Relaxed point defects in AgMg19Ge20N40 (P1)

Each is one defect in a periodic cell, named by the atoms that it adds and removes. Nearby atoms may have rearranged, and its site needn't be the most stable one. Unless it was free, the lattice is the bulk crystal's, which may come from another functional.

One N vacancy (AgGe20Mg19N39), relaxed in r2SCAN:
79
Lattice="8.6146 -0.0086 -0.0154 -1.5881 9.9376 0.006 -8.29 18.0801 11.0497" pbc="T T T"
N 6.503 1.166 0.063
Ge 6.858 5.101 0.066
Ge 6.662 10.61 0.415
Mg 1.264 6.018 0.609
N 6.345 6.829 0.577
N 0.713 2.187 0.762
Mg 2.783 1.69 0.991
Mg 4.307 6.933 1.143
N 3.867 3.439 1.214
N 0.576 7.911 1.204
N 3.466 8.791 1.478
Ag 6.159 3.11 1.6
Ge -1.204 7.838 1.778
N -1.916 9.531 1.952
Ge -1.519 13.267 2.097
N 1.265 4.774 2.315
Ge 1.819 8.767 2.322
Ge 3.094 4.328 2.632
Mg 4.803 9.701 2.774
N 1.265 10.499 2.768
N 4.116 5.867 2.951
Mg 6.093 5.322 3.227
N -1.284 6.969 3.429
Mg -0.747 10.528 3.356
N 4.111 11.548 3.429
Mg 0.611 6.176 3.743
N -1.623 12.372 3.734
N 1.938 7.77 3.898
Ge 2.325 11.485 3.958
N 1.584 13.178 4.149
Ge 3.591 7.051 4.301
N 4.845 8.426 4.504
Ge -3.285 12.376 4.567
Ge -3.58 17.883 4.863
Mg -0.287 13.264 5.028
N -3.851 14.124 4.975
N -0.932 9.455 5.162
Mg 1.086 8.921 5.398
N 2.255 10.624 5.625
Mg 2.737 14.152 5.575
N -1.021 15.147 5.623
Mg 4.139 9.809 5.927
N 1.87 16.016 5.898
N -3.135 11.396 6.142
Ge -2.809 15.096 6.19
N -3.527 16.792 6.377
Ge -3.075 20.58 6.517
N -0.244 12.025 6.727
Ge 0.219 15.998 6.741
Ge -0.053 21.482 7.066
N -0.345 17.727 7.179
Mg -5.411 16.886 7.251
N 2.576 13.071 7.378
Mg -4.026 12.525 7.63
N -2.874 14.24 7.842
Mg -2.356 17.773 7.795
N -6.12 18.777 7.819
Mg -0.983 13.431 8.093
N -3.229 19.628 8.111
N 0.36 14.994 8.309
Ge 0.714 18.688 8.389
N -0.009 20.387 8.578
Ge 0.416 24.189 8.72
Ge -4.881 19.61 8.95
N -5.372 15.644 8.961
Ge -5.171 25.116 9.282
N -5.462 21.336 9.402
Mg -1.902 20.491 9.457
N -2.519 16.683 9.596
Mg -0.507 16.124 9.813
N -2.654 22.41 9.946
N 0.684 17.81 10.036
Mg -7.464 21.368 10.012
N -8.369 23.22 10.34
Mg -6.051 17.035 10.378
N -4.719 18.617 10.518
Ge -4.413 22.324 10.592
N -5.141 24.017 10.785
Ge -3.059 17.907 10.933
